Relaxed structures from a DFT study of the etch step (*O)2HfF2 + H2O(g) → (*O)HfF2(OH) + *OH (H2O breaking the Hf-O back bond; once the site has reacted with 1 HF; Hf in place of the reacting Si atom; the site also has a dative bond to *OH) on α-cristobalite SiO2(101) with 4.9 single silanols per nm²

They can include metastable forms, forms that only their symmetry keeps from distorting, and reference structures, such as a clean host or a free molecule. Many lattices were held, and may come from another functional. Learned potentials proposed many of the starting structures, and made any amorphous part.

A slab (2 F, 18 H, 1 Hf, 64 O and 31 Si atoms), relaxed in r2SCAN+rVV10 with the first 40 atoms held:
116
Lattice="12.8567 0 0 -2.0524 12.6918 0 0 0 25" pbc="T T F"
H 7.08 2.814 6
H 3.353 5.987 6
H -0.375 9.16 6
H 8.755 12.333 6
H 1.73 0.184 6.474
H 10.859 3.357 6.474
H 7.132 6.53 6.474
H 3.405 9.703 6.474
O 5.86 1.102 7.332
O 2.133 4.275 7.332
O 11.262 7.448 7.332
O 7.535 10.621 7.332
Si 6.589 2.542 7.355
Si 2.862 5.715 7.355
Si -0.866 8.888 7.355
Si 8.264 12.061 7.355
Si 2.254 0.295 7.843
O 9.267 0.518 7.774
Si 11.383 3.467 7.843
O 5.539 3.691 7.774
Si 7.656 6.64 7.843
O 1.812 6.864 7.774
Si 3.929 9.813 7.843
O 10.941 10.037 7.774
O 0 2.816 7.898
O 9.129 5.989 7.898
O 5.402 9.162 7.898
O 1.675 12.335 7.898
Si 5.232 0.017 8.345
O 2.383 1.84 8.29
Si 1.505 3.19 8.345
O 11.512 5.013 8.29
Si 10.634 6.363 8.345
O 7.785 8.186 8.29
Si 6.907 9.536 8.345
O 4.058 11.358 8.29
O 7.806 2.577 8.414
O 4.078 5.75 8.414
O 0.351 8.923 8.414
O 9.481 12.096 8.414
Si 10.775 11.239 8.847
Si 9.105 1.716 8.863
O 10.407 2.673 8.865
Si 5.378 4.891 8.854
O 6.676 5.854 8.864
Si 1.652 8.064 8.858
O 2.956 9.024 8.865
O -0.773 12.186 8.865
O 5.286 0.606 9.848
O 1.536 3.877 9.802
O 10.682 7.018 9.815
O 6.888 10.17 9.839
O 5.197 4.304 10.346
O 10.502 10.67 10.331
O 8.915 1.121 10.357
O 1.49 7.491 10.36
H 5.167 11.823 10.982
O 0.151 2.187 11.211
Si 0.876 3.634 11.249
O 9.132 5.407 11.189
Si 9.978 6.781 11.238
O 1.646 11.717 11.2
Si 4.483 0.446 11.252
O 5.465 8.509 11.33
Si 6.26 9.906 11.293
O 3.447 1.687 11.423
O 8.984 8.022 11.538
O -0.171 4.821 11.576
O 5.25 11.156 11.681
Si 11.046 10.874 11.841
Si 9.458 1.405 11.88
Si 5.668 4.48 11.888
Si 1.917 7.739 11.909
O -0.372 10.176 11.973
O 10.94 0.783 12.051
O 9.608 3.003 12.117
O 7.156 3.903 12.124
O 3.384 7.134 12.22
O -1.619 12.432 12.213
Si 12.481 1.137 12.336
Si 8.702 4.318 12.323
O 5.743 6.048 12.283
O 2.021 9.31 12.253
Si 1.128 10.658 12.326
O 2.036 3.699 12.377
O 11.107 6.778 12.394
Si 4.943 7.437 12.449
O 7.438 9.954 12.412
O 5.52 0.522 12.467
Si 3.305 2.729 12.666
Si -0.409 5.931 12.737
Si 8.784 9.085 12.732
O 4.625 3.659 12.811
O 0.843 6.95 12.83
O 10.006 10.127 12.841
O 8.477 0.712 12.921
Hf 4.825 12.546 13.71
O -0.151 1.802 13.804
O 8.945 4.987 13.79
O 1.165 11.354 13.789
O 5.27 8.074 13.918
H 6.904 10.733 13.937
O 2.909 1.931 14.03
H 3.247 1.033 14.148
H 0.763 1.767 14.13
H 9.845 4.908 14.14
O -0.755 5.198 14.149
O 8.441 8.343 14.137
H 2.025 11.205 14.235
H -0.34 4.346 14.328
H 8.877 7.503 14.327
H 6.125 7.805 14.282
F 3.678 11.026 14.314
O 6.185 10.997 14.543
H 5.662 10.189 14.69
F 6.588 0.972 15.212

A slab (2 F, 18 H, 1 Hf, 64 O and 31 Si atoms), relaxed in r2SCAN+rVV10 with the first 40 atoms held:
116
Lattice="12.8567 0 0 -2.0524 12.6918 0 0 0 25" pbc="T T F"
H 7.08 2.814 6
H 3.353 5.987 6
H -0.375 9.16 6
H 8.755 12.333 6
H 1.73 0.184 6.474
H 10.859 3.357 6.474
H 7.132 6.53 6.474
H 3.405 9.703 6.474
O 5.86 1.102 7.332
O 2.133 4.275 7.332
O 11.262 7.448 7.332
O 7.535 10.621 7.332
Si 6.589 2.542 7.355
Si 2.862 5.715 7.355
Si -0.866 8.888 7.355
Si 8.264 12.061 7.355
Si 2.254 0.295 7.843
O 9.267 0.518 7.774
Si 11.383 3.467 7.843
O 5.539 3.691 7.774
Si 7.656 6.64 7.843
O 1.812 6.864 7.774
Si 3.929 9.813 7.843
O 10.941 10.037 7.774
O 0 2.816 7.898
O 9.129 5.989 7.898
O 5.402 9.162 7.898
O 1.675 12.335 7.898
Si 5.232 0.017 8.345
O 2.383 1.84 8.29
Si 1.505 3.19 8.345
O 11.512 5.013 8.29
Si 10.634 6.363 8.345
O 7.785 8.186 8.29
Si 6.907 9.536 8.345
O 4.058 11.358 8.29
O 7.806 2.577 8.414
O 4.078 5.75 8.414
O 0.351 8.923 8.414
O 9.481 12.096 8.414
Si 9.106 1.717 8.85
O 10.407 2.672 8.866
Si 5.377 4.894 8.851
O 6.678 5.851 8.865
Si 1.647 8.063 8.851
O 2.954 9.019 8.866
Si 10.78 11.239 8.852
O -0.773 12.192 8.861
O 1.568 3.908 9.786
O 10.635 7.024 9.818
O 6.921 10.151 9.842
O 5.282 0.596 9.853
O 8.917 1.083 10.332
O 5.193 4.313 10.349
O 1.428 7.472 10.336
O 10.568 10.683 10.35
H 5.55 12 10.89
O 0.241 2.204 11.19
Si 0.931 3.663 11.24
O 1.622 11.708 11.217
Si 4.492 0.42 11.261
O 9.109 5.495 11.296
Si 9.98 6.858 11.283
Si 6.285 9.949 11.309
O 3.477 1.686 11.422
O 5.401 8.604 11.367
O -0.137 4.82 11.582
O 9.029 8.118 11.62
O 5.375 11.322 11.567
Si 9.528 1.428 11.817
Si 5.696 4.516 11.874
Si 1.924 7.685 11.863
Si 11.086 10.906 11.87
O 11.013 0.819 11.958
O 9.633 3.031 11.988
O 7.167 3.898 12.12
O 3.389 7.044 12.062
O -0.346 10.183 12.078
O 2.061 9.257 12.209
O -1.539 12.472 12.209
Si 12.542 1.163 12.302
Si 8.718 4.316 12.336
O 5.757 6.08 12.27
Si 1.188 10.611 12.335
O 2.108 3.735 12.356
O 11.162 6.807 12.381
Si 4.909 7.452 12.425
O 5.491 0.464 12.504
O 7.405 9.976 12.459
Si 3.346 2.737 12.651
Si -0.389 5.93 12.742
O 4.707 3.627 12.829
O 0.883 6.926 12.842
Si 8.786 9.19 12.82
O 8.584 0.739 12.896
O 10.004 10.247 12.866
Hf 4.964 12.495 13.585
O -0.15 1.851 13.772
O 1.39 11.257 13.821
O 8.897 4.774 13.878
O 5.15 7.986 13.931
F 4.324 10.626 13.864
O 2.973 1.96 14.034
H 5.963 2.446 14.002
O -0.741 5.182 14.143
H 4.855 8.899 14.105
H 3.347 1.079 14.166
H 0.739 1.786 14.154
H 9.787 4.993 14.188
H -0.412 4.282 14.262
O 8.666 8.499 14.27
H 2.138 10.882 14.302
O 6.319 1.719 14.542
H 7.824 8.092 14.5
H 6.862 2.074 15.256
F 5.508 12.427 15.437

A slab (2 F, 18 H, 1 Hf, 64 O and 31 Si atoms), relaxed in r2SCAN+rVV10 with the first 40 atoms held:
116
Lattice="12.8567 0 0 -2.0524 12.6918 0 0 0 25" pbc="T T F"
H 7.08 2.814 6
H 3.353 5.987 6
H -0.375 9.16 6
H 8.755 12.333 6
H 1.73 0.184 6.474
H 10.859 3.357 6.474
H 7.132 6.53 6.474
H 3.405 9.703 6.474
O 5.86 1.102 7.332
O 2.133 4.275 7.332
O 11.262 7.448 7.332
O 7.535 10.621 7.332
Si 6.589 2.542 7.355
Si 2.862 5.715 7.355
Si -0.866 8.888 7.355
Si 8.264 12.061 7.355
Si 2.254 0.295 7.843
O 9.267 0.518 7.774
Si 11.383 3.467 7.843
O 5.539 3.691 7.774
Si 7.656 6.64 7.843
O 1.812 6.864 7.774
Si 3.929 9.813 7.843
O 10.941 10.037 7.774
O 0 2.816 7.898
O 9.129 5.989 7.898
O 5.402 9.162 7.898
O 1.675 12.335 7.898
Si 5.232 0.017 8.345
O 2.383 1.84 8.29
Si 1.505 3.19 8.345
O 11.512 5.013 8.29
Si 10.634 6.363 8.345
O 7.785 8.186 8.29
Si 6.907 9.536 8.345
O 4.058 11.358 8.29
O 7.806 2.577 8.414
O 4.078 5.75 8.414
O 0.351 8.923 8.414
O 9.481 12.096 8.414
Si 10.781 11.238 8.85
Si 9.107 1.717 8.858
O 10.408 2.673 8.866
Si 5.376 4.89 8.853
O 6.675 5.853 8.862
Si 1.649 8.062 8.85
O 2.952 9.026 8.865
O -0.772 12.191 8.862
O 1.554 3.917 9.776
O 10.634 7.038 9.811
O 6.92 10.163 9.832
O 5.249 0.608 9.856
O 5.196 4.281 10.336
O 1.459 7.471 10.337
O 10.574 10.662 10.341
O 8.931 1.1 10.353
H 5.339 11.887 10.765
O 0.207 2.225 11.185
Si 0.903 3.684 11.226
Si 4.479 0.479 11.286
O 9.117 5.49 11.264
Si 9.971 6.861 11.272
Si 6.298 9.938 11.297
O 1.651 11.745 11.28
O 5.421 8.598 11.374
O 3.478 1.727 11.52
O -0.168 4.85 11.545
O 5.32 11.279 11.523
O 9.009 8.116 11.611
Si 9.538 1.445 11.841
Si 5.701 4.502 11.862
Si 1.946 7.69 11.867
Si -1.761 10.904 11.856
O 11.014 0.825 12.015
O 9.642 3.043 12.021
O 7.174 3.881 12.085
O 3.411 7.06 12.101
O -0.335 10.178 12.079
O 5.804 6.081 12.185
O 2.072 9.269 12.203
O -1.534 12.472 12.161
Si 12.559 1.169 12.309
O 2.068 3.781 12.334
Si 8.709 4.33 12.326
O 11.152 6.833 12.374
Si 4.952 7.427 12.422
O 7.429 10.022 12.427
Si 1.195 10.62 12.35
O 5.571 0.51 12.469
Si 3.321 2.826 12.726
Si -0.396 5.95 12.719
O 4.666 3.729 12.836
O 0.883 6.941 12.828
Si 8.79 9.202 12.805
O 8.588 0.756 12.938
O 10.021 10.243 12.86
Hf 4.975 12.442 13.469
O -0.071 1.822 13.781
O 8.888 4.849 13.847
O 1.459 11.291 13.808
O 5.262 7.9 13.934
H 0.849 1.815 14.104
O 2.89 2.136 14.111
O -0.744 5.206 14.122
F 4.984 10.584 14.073
H 9.786 5.035 14.155
H 5.094 8.832 14.153
H -0.362 4.335 14.28
O 8.653 8.53 14.261
H 7.863 8.009 14.444
H 1.234 10.793 14.597
H 3.522 1.925 14.852
F 6.694 0.507 15.218
H 5.31 1.263 15.906
O 4.461 1.673 16.15
H 4.69 2.493 16.597

A slab (2 F, 18 H, 1 Hf, 64 O and 31 Si atoms), relaxed in r2SCAN+rVV10 with the first 40 atoms held:
116
Lattice="12.8567 0 0 -2.0524 12.6918 0 0 0 25" pbc="T T F"
H 7.08 2.814 6
H 3.353 5.987 6
H -0.375 9.16 6
H 8.755 12.333 6
H 1.73 0.184 6.474
H 10.859 3.357 6.474
H 7.132 6.53 6.474
H 3.405 9.703 6.474
O 5.86 1.102 7.332
O 2.133 4.275 7.332
O 11.262 7.448 7.332
O 7.535 10.621 7.332
Si 6.589 2.542 7.355
Si 2.862 5.715 7.355
Si -0.866 8.888 7.355
Si 8.264 12.061 7.355
Si 2.254 0.295 7.843
O 9.267 0.518 7.774
Si 11.383 3.467 7.843
O 5.539 3.691 7.774
Si 7.656 6.64 7.843
O 1.812 6.864 7.774
Si 3.929 9.813 7.843
O 10.941 10.037 7.774
O 0 2.816 7.898
O 9.129 5.989 7.898
O 5.402 9.162 7.898
O 1.675 12.335 7.898
Si 5.232 0.017 8.345
O 2.383 1.84 8.29
Si 1.505 3.19 8.345
O 11.512 5.013 8.29
Si 10.634 6.363 8.345
O 7.785 8.186 8.29
Si 6.907 9.536 8.345
O 4.058 11.358 8.29
O 7.806 2.577 8.414
O 4.078 5.75 8.414
O 0.351 8.923 8.414
O 9.481 12.096 8.414
Si 9.113 1.725 8.84
Si 5.377 4.889 8.848
Si 1.651 8.058 8.843
Si 10.78 11.239 8.847
O 10.408 2.685 8.861
O 6.677 5.85 8.865
O 2.948 9.024 8.87
O -0.773 12.191 8.865
O 5.274 0.639 9.839
O 1.558 3.859 9.811
O 10.659 7.02 9.819
O 6.822 10.155 9.855
O 8.991 1.118 10.326
O 5.183 4.264 10.321
O 1.459 7.396 10.304
O 10.574 10.657 10.34
O 1.646 11.691 11.118
Si 4.513 0.419 11.245
O 0.188 2.161 11.225
O 9.188 5.398 11.243
Si 0.922 3.604 11.265
Si 10.005 6.792 11.276
Si 6.243 9.888 11.35
O 5.449 8.485 11.37
O 3.483 1.644 11.498
O -0.124 4.784 11.606
O 9.021 8.018 11.631
Si 9.538 1.404 11.821
Si 5.724 4.434 11.838
Si 1.97 7.614 11.821
Si 11.084 10.857 11.86
O 5.183 11.047 11.882
H 5.581 11.951 11.864
O 7.203 3.814 12.01
O 10.994 0.764 12.107
O 9.667 2.982 12.127
O 3.423 6.982 12.091
O 2.097 9.214 12.067
O -0.327 10.144 12.067
O 5.834 5.999 12.206
Si 1.217 10.55 12.162
O -1.545 12.415 12.217
Si 8.717 4.279 12.321
Si 12.546 1.113 12.358
O 2.077 3.648 12.399
O 11.18 6.77 12.386
Si 4.97 7.338 12.423
O 7.465 9.947 12.395
O 5.508 0.35 12.5
O 8.431 0.633 12.703
Si 3.371 2.724 12.714
Si -0.362 5.909 12.75
O 4.701 3.637 12.805
O 0.906 6.921 12.821
Si 8.795 9.123 12.801
O 10.048 10.146 12.862
H 8.539 0.345 13.635
O 1.621 11.225 13.635
O -0.071 1.761 13.832
O 8.811 4.854 13.831
O 5.262 7.794 13.944
Hf 3.906 11.847 13.997
O 3.02 2.004 14.129
H 0.843 1.734 14.157
H 9.685 5.068 14.181
O -0.68 5.207 14.179
H -0.309 4.333 14.341
O 8.646 8.47 14.27
H 4.762 8.559 14.278
H 7.837 7.976 14.443
H 1.331 10.737 14.416
F 3.81 9.953 14.477
H 3.677 1.447 14.573
O 5.649 12.201 14.832
F 4.966 0.091 15.357
H 6.006 11.95 15.686

A slab (2 F, 18 H, 1 Hf, 64 O and 31 Si atoms), relaxed in r2SCAN+rVV10 with the first 40 atoms held:
116
Lattice="12.8567 0 0 -2.0524 12.6918 0 0 0 25" pbc="T T F"
H 7.08 2.814 6
H 3.353 5.987 6
H -0.375 9.16 6
H 8.755 12.333 6
H 1.73 0.184 6.474
H 10.859 3.357 6.474
H 7.132 6.53 6.474
H 3.405 9.703 6.474
O 5.86 1.102 7.332
O 2.133 4.275 7.332
O 11.262 7.448 7.332
O 7.535 10.621 7.332
Si 6.589 2.542 7.355
Si 2.862 5.715 7.355
Si -0.866 8.888 7.355
Si 8.264 12.061 7.355
Si 2.254 0.295 7.843
O 9.267 0.518 7.774
Si 11.383 3.467 7.843
O 5.539 3.691 7.774
Si 7.656 6.64 7.843
O 1.812 6.864 7.774
Si 3.929 9.813 7.843
O 10.941 10.037 7.774
O 0 2.816 7.898
O 9.129 5.989 7.898
O 5.402 9.162 7.898
O 1.675 12.335 7.898
Si 5.232 0.017 8.345
O 2.383 1.84 8.29
Si 1.505 3.19 8.345
O 11.512 5.013 8.29
Si 10.634 6.363 8.345
O 7.785 8.186 8.29
Si 6.907 9.536 8.345
O 4.058 11.358 8.29
O 7.806 2.577 8.414
O 4.078 5.75 8.414
O 0.351 8.923 8.414
O 9.481 12.096 8.414
Si 9.112 1.723 8.84
Si 5.378 4.895 8.85
O 10.408 2.678 8.86
O 6.678 5.852 8.86
Si 1.647 8.063 8.852
O 2.953 9.021 8.865
Si 10.779 11.237 8.853
O -0.774 12.191 8.863
O 1.516 3.816 9.83
O 10.674 7.032 9.809
O 6.896 10.179 9.831
O 5.295 0.593 9.854
O 8.971 1.131 10.347
O 5.203 4.316 10.344
O 1.438 7.468 10.335
O 10.545 10.675 10.346
H 4.985 11.767 10.979
O 8.993 5.633 11.244
Si 4.568 0.455 11.313
O -0.052 2.275 11.294
Si 0.833 3.635 11.277
Si 9.977 6.917 11.254
O 5.405 8.594 11.32
Si 6.298 9.935 11.304
O 1.683 11.751 11.284
O 3.551 1.709 11.502
O 9.088 8.219 11.55
O -0.129 4.892 11.574
O 5.396 11.272 11.703
Si 9.443 1.626 11.817
O 9.648 3.218 11.871
Si 5.667 4.552 11.878
Si 1.917 7.717 11.863
Si 11.044 10.949 11.866
O 7.149 3.917 12.12
O 3.381 7.077 12.087
O -0.362 10.294 12.069
O 5.782 6.122 12.233
O 2.036 9.293 12.177
O -1.719 12.532 12.157
O 10.775 0.891 12.327
Si 8.68 4.453 12.298
Si 12.378 1.2 12.435
O 1.989 3.61 12.41
O 11.118 6.809 12.386
Si 4.913 7.474 12.41
O 7.418 9.95 12.437
Si 1.182 10.654 12.372
O 5.676 0.477 12.455
H 7.42 1.9 12.578
Si 3.342 2.769 12.715
Si -0.4 5.979 12.745
O 8.154 1.296 12.819
O 4.615 3.771 12.817
O 0.86 6.987 12.846
Si 8.804 9.202 12.808
O 9.996 10.285 12.898
O 8.894 4.89 13.831
Hf 4.93 12.293 13.768
O -0.159 1.786 13.913
O 5.185 8.016 13.907
O 1.332 11.219 13.882
O 3.04 2.037 14.132
H 9.785 5.103 14.142
F 4.047 10.565 14.122
H 0.757 1.701 14.219
O -0.76 5.253 14.153
O 8.687 8.449 14.224
H 4.787 8.868 14.152
H 2.131 10.93 14.343
H -0.267 4.47 14.417
H 3.719 1.469 14.515
H 7.825 8.1 14.476
O 6.652 11.856 14.494
H 7.605 11.909 14.529
F 6.16 0.588 15.186

A slab (2 F, 18 H, 1 Hf, 64 O and 31 Si atoms), relaxed in r2SCAN+rVV10 with the first 40 atoms held:
116
Lattice="12.8567 0 0 -2.0524 12.6918 0 0 0 25" pbc="T T F"
H 7.08 2.814 6
H 3.353 5.987 6
H -0.375 9.16 6
H 8.755 12.333 6
H 1.73 0.184 6.474
H 10.859 3.357 6.474
H 7.132 6.53 6.474
H 3.405 9.703 6.474
O 5.86 1.102 7.332
O 2.133 4.275 7.332
O 11.262 7.448 7.332
O 7.535 10.621 7.332
Si 6.589 2.542 7.355
Si 2.862 5.715 7.355
Si -0.866 8.888 7.355
Si 8.264 12.061 7.355
Si 2.254 0.295 7.843
O 9.267 0.518 7.774
Si 11.383 3.467 7.843
O 5.539 3.691 7.774
Si 7.656 6.64 7.843
O 1.812 6.864 7.774
Si 3.929 9.813 7.843
O 10.941 10.037 7.774
O 0 2.816 7.898
O 9.129 5.989 7.898
O 5.402 9.162 7.898
O 1.675 12.335 7.898
Si 5.232 0.017 8.345
O 2.383 1.84 8.29
Si 1.505 3.19 8.345
O 11.512 5.013 8.29
Si 10.634 6.363 8.345
O 7.785 8.186 8.29
Si 6.907 9.536 8.345
O 4.058 11.358 8.29
O 7.806 2.577 8.414
O 4.078 5.75 8.414
O 0.351 8.923 8.414
O 9.481 12.096 8.414
Si 9.108 1.719 8.841
Si 5.376 4.891 8.846
Si 1.653 8.058 8.846
O 10.407 2.673 8.858
O 6.678 5.849 8.864
O 2.949 9.028 8.867
Si 10.779 11.238 8.851
O -0.772 12.188 8.863
O 5.32 0.657 9.828
O 1.527 3.834 9.826
O 10.658 7.033 9.811
O 6.84 10.19 9.835
O 8.95 1.097 10.328
O 5.182 4.271 10.324
O 1.502 7.405 10.313
O 10.571 10.665 10.347
O 1.698 11.746 11.118
Si 4.583 0.453 11.253
O 0.079 2.271 11.336
Si 0.908 3.661 11.308
O 9.075 5.609 11.328
Si 10.021 6.919 11.288
Si 6.291 9.891 11.326
H 5.095 11.807 11.269
O 5.591 8.445 11.363
O 3.56 1.667 11.527
O -0.058 4.905 11.642
O 9.101 8.203 11.594
Si 9.506 1.55 11.789
O 9.744 3.149 11.825
Si 5.737 4.436 11.834
Si 2.015 7.686 11.823
O 5.126 10.989 11.786
Si 11.08 10.936 11.861
O 7.224 3.802 11.975
O 2.108 9.291 12.014
O 3.479 7.077 12.107
O -0.322 10.248 12.067
O -1.606 12.509 12.148
O 10.884 0.816 12.174
Si 8.735 4.341 12.248
O 5.863 5.987 12.23
Si 1.23 10.622 12.168
O 5.689 0.366 12.423
Si 12.45 1.166 12.418
O 2.105 3.647 12.401
O 11.21 6.852 12.37
Si 5.04 7.354 12.438
O 7.475 10.064 12.39
H 7.461 1.311 12.606
Si 3.396 2.739 12.743
O 4.738 3.647 12.825
Si -0.315 6.03 12.788
O 0.957 7.033 12.845
Si 8.81 9.241 12.81
O 8.377 1.132 12.878
O 10.058 10.265 12.909
O 1.642 11.311 13.617
O 8.974 4.781 13.796
O -0.223 1.689 13.935
O 5.368 7.826 13.948
Hf 4.078 11.759 13.917
O 3.079 2.014 14.154
O 8.605 8.522 14.235
H 0.671 1.856 14.259
O -0.495 5.396 14.259
H 4.827 8.556 14.301
F 3.762 9.88 14.347
H 7.711 8.221 14.44
H 1.368 10.857 14.422
H 8.604 4.228 14.49
H 11.473 5.102 14.487
H 6.564 12.371 14.455
H 3.75 1.453 14.572
O 5.82 11.81 14.691
F 5.212 0.126 15.245

A slab (2 F, 18 H, 1 Hf, 64 O and 31 Si atoms), relaxed in r2SCAN+rVV10 with the first 40 atoms held:
116
Lattice="12.8567 0 0 -2.0524 12.6918 0 0 0 25" pbc="T T F"
H 7.08 2.814 6
H 3.353 5.987 6
H -0.375 9.16 6
H 8.755 12.333 6
H 1.73 0.184 6.474
H 10.859 3.357 6.474
H 7.132 6.53 6.474
H 3.405 9.703 6.474
O 5.86 1.102 7.332
O 2.133 4.275 7.332
O 11.262 7.448 7.332
O 7.535 10.621 7.332
Si 6.589 2.542 7.355
Si 2.862 5.715 7.355
Si -0.866 8.888 7.355
Si 8.264 12.061 7.355
Si 2.254 0.294 7.843
O 9.266 0.518 7.774
Si 11.383 3.467 7.843
O 5.539 3.691 7.774
Si 7.656 6.64 7.843
O 1.812 6.864 7.774
Si 3.929 9.813 7.843
O 10.942 10.037 7.774
O 0 2.816 7.898
O 9.129 5.989 7.898
O 5.402 9.162 7.898
O 1.675 12.335 7.898
Si 5.232 0.017 8.345
O 2.383 1.84 8.29
Si 1.505 3.19 8.345
O 11.512 5.013 8.29
Si 10.634 6.363 8.345
O 7.785 8.186 8.29
Si 6.907 9.536 8.345
O 4.058 11.358 8.29
O 7.806 2.577 8.414
O 4.078 5.75 8.414
O 0.351 8.923 8.414
O 9.48 12.096 8.414
Si 9.113 1.724 8.841
Si 5.377 4.889 8.849
Si 1.651 8.058 8.843
Si 10.78 11.239 8.847
O 10.408 2.684 8.862
O 6.677 5.851 8.866
O 2.948 9.024 8.871
O -0.773 12.191 8.866
O 5.277 0.641 9.838
O 1.558 3.858 9.812
O 10.661 7.021 9.819
O 6.823 10.158 9.854
O 8.992 1.116 10.326
O 5.183 4.265 10.322
O 1.461 7.397 10.304
O 10.572 10.655 10.339
O 1.646 11.695 11.114
Si 4.516 0.421 11.243
O 0.187 2.166 11.234
O 9.195 5.4 11.247
Si 0.925 3.607 11.269
Si 10.009 6.795 11.277
Si 6.247 9.89 11.35
O 5.456 8.486 11.371
O 3.487 1.647 11.498
O -0.116 4.79 11.613
O 9.025 8.02 11.631
Si 9.54 1.403 11.822
Si 5.727 4.435 11.838
Si 1.975 7.62 11.819
Si 11.087 10.857 11.858
O 5.185 11.047 11.883
H 5.581 11.953 11.862
O 7.206 3.817 12.008
O 10.994 0.762 12.11
O 9.668 2.981 12.126
O 3.427 6.986 12.088
O 2.104 9.22 12.06
O -0.324 10.144 12.06
O 5.837 5.999 12.208
Si 1.22 10.554 12.158
O -1.542 12.415 12.211
Si 8.72 4.279 12.322
Si 12.546 1.111 12.361
O 2.082 3.65 12.4
O 11.185 6.777 12.385
Si 4.975 7.34 12.423
O 7.471 9.951 12.393
O 5.511 0.349 12.498
O 8.432 0.632 12.702
Si 3.376 2.724 12.715
O 4.706 3.638 12.807
Si -0.355 5.92 12.753
O 0.912 6.932 12.822
Si 8.799 9.125 12.801
O 10.054 10.147 12.864
H 8.539 0.344 13.634
O 1.621 11.228 13.631
O -0.07 1.748 13.84
O 8.813 4.85 13.834
O 5.264 7.795 13.945
Hf 3.91 11.844 13.994
O 3.025 2.004 14.13
H 0.846 1.726 14.159
H 9.685 5.076 14.18
O -0.677 5.227 14.186
O 8.648 8.47 14.268
H 4.762 8.56 14.278
H -0.287 4.365 14.367
H 7.833 7.984 14.441
H 1.333 10.738 14.411
F 3.807 9.95 14.475
H 3.682 1.446 14.571
O 5.65 12.201 14.834
F 4.971 0.086 15.356
H 5.989 12.001 15.708

A slab (2 F, 18 H, 1 Hf, 64 O and 31 Si atoms), relaxed in r2SCAN+rVV10 with the first 40 atoms held:
116
Lattice="12.8567 0 0 -2.0524 12.6918 0 0 0 25" pbc="T T F"
H 7.08 2.814 6
H 3.353 5.987 6
H -0.375 9.16 6
H 8.755 12.333 6
H 1.73 0.184 6.474
H 10.859 3.357 6.474
H 7.132 6.53 6.474
H 3.405 9.703 6.474
O 5.86 1.102 7.332
O 2.133 4.275 7.332
O 11.262 7.448 7.332
O 7.535 10.621 7.332
Si 6.589 2.542 7.355
Si 2.862 5.715 7.355
Si -0.866 8.888 7.355
Si 8.264 12.061 7.355
Si 2.254 0.295 7.843
O 9.267 0.518 7.774
Si 11.383 3.467 7.843
O 5.539 3.691 7.774
Si 7.656 6.64 7.843
O 1.812 6.864 7.774
Si 3.929 9.813 7.843
O 10.941 10.037 7.774
O 0 2.816 7.898
O 9.129 5.989 7.898
O 5.402 9.162 7.898
O 1.675 12.335 7.898
Si 5.232 0.017 8.345
O 2.383 1.84 8.29
Si 1.505 3.19 8.345
O 11.512 5.013 8.29
Si 10.634 6.363 8.345
O 7.785 8.186 8.29
Si 6.907 9.536 8.345
O 4.058 11.358 8.29
O 7.806 2.577 8.414
O 4.078 5.75 8.414
O 0.351 8.923 8.414
O 9.481 12.096 8.414
Si 5.382 4.899 8.842
Si 1.649 8.066 8.848
Si 9.104 1.719 8.857
O 10.409 2.675 8.863
O 6.685 5.848 8.865
O 2.953 9.017 8.869
Si 10.775 11.238 8.851
O -0.774 12.189 8.867
O 5.28 0.607 9.847
O 1.542 3.792 9.85
O 10.679 7.008 9.819
O 6.914 10.161 9.83
O 5.183 4.348 10.344
O 1.421 7.484 10.34
O 10.542 10.668 10.347
O 8.904 1.179 10.362
O 1.588 11.667 11.132
Si 4.475 0.382 11.221
O 9.183 5.37 11.23
O 5.481 8.448 11.216
O 0.045 2.151 11.27
Si 0.867 3.546 11.292
Si 9.995 6.774 11.253
Si 6.203 9.91 11.263
O 3.441 1.643 11.373
O -0.117 4.782 11.615
O 8.988 7.989 11.564
O 5.078 11 11.614
Si 9.375 1.391 11.898
Si 5.675 4.521 11.873
Si 1.913 7.676 11.868
Si 10.992 10.843 11.888
H 5.346 11.844 12.022
O 10.836 0.723 12.084
O 7.15 3.909 12.088
O 3.385 7.063 12.071
O -0.407 10.166 12.102
Si 1.131 10.602 12.245
O 9.541 2.959 12.304
O 2.002 9.252 12.252
O -1.705 12.399 12.303
Si 12.374 1.092 12.386
Si 8.685 4.325 12.367
O 5.748 6.063 12.354
O 11.15 6.752 12.384
Si 4.925 7.456 12.371
O 7.376 9.924 12.384
O 5.374 0.38 12.537
O 1.998 3.497 12.471
Si 3.376 2.67 12.619
Si 8.692 9.069 12.738
O 8.313 0.609 12.827
O 4.628 3.666 12.762
Si -0.384 5.899 12.76
O 0.886 6.898 12.847
O 9.96 10.071 12.859
H 7.813 1.029 13.554
O 1.347 11.394 13.698
O 8.954 4.968 13.843
O 5.164 8.117 13.84
O -0.198 1.688 13.874
O 3.437 1.767 14.02
H 8.675 5.882 14
H 4.776 8.985 14.026
H -0.418 2.611 14.054
O 8.446 8.244 14.125
O -0.636 5.143 14.18
H 7.536 8.301 14.448
Hf 5.125 0.092 14.486
H 2.626 1.635 14.528
H 11.295 5.139 14.457
H 0.863 11.067 14.467
F 3.99 11.101 14.699
O 6.579 1.317 14.958
H 6.904 1.777 15.732
F 3.886 0.006 15.983
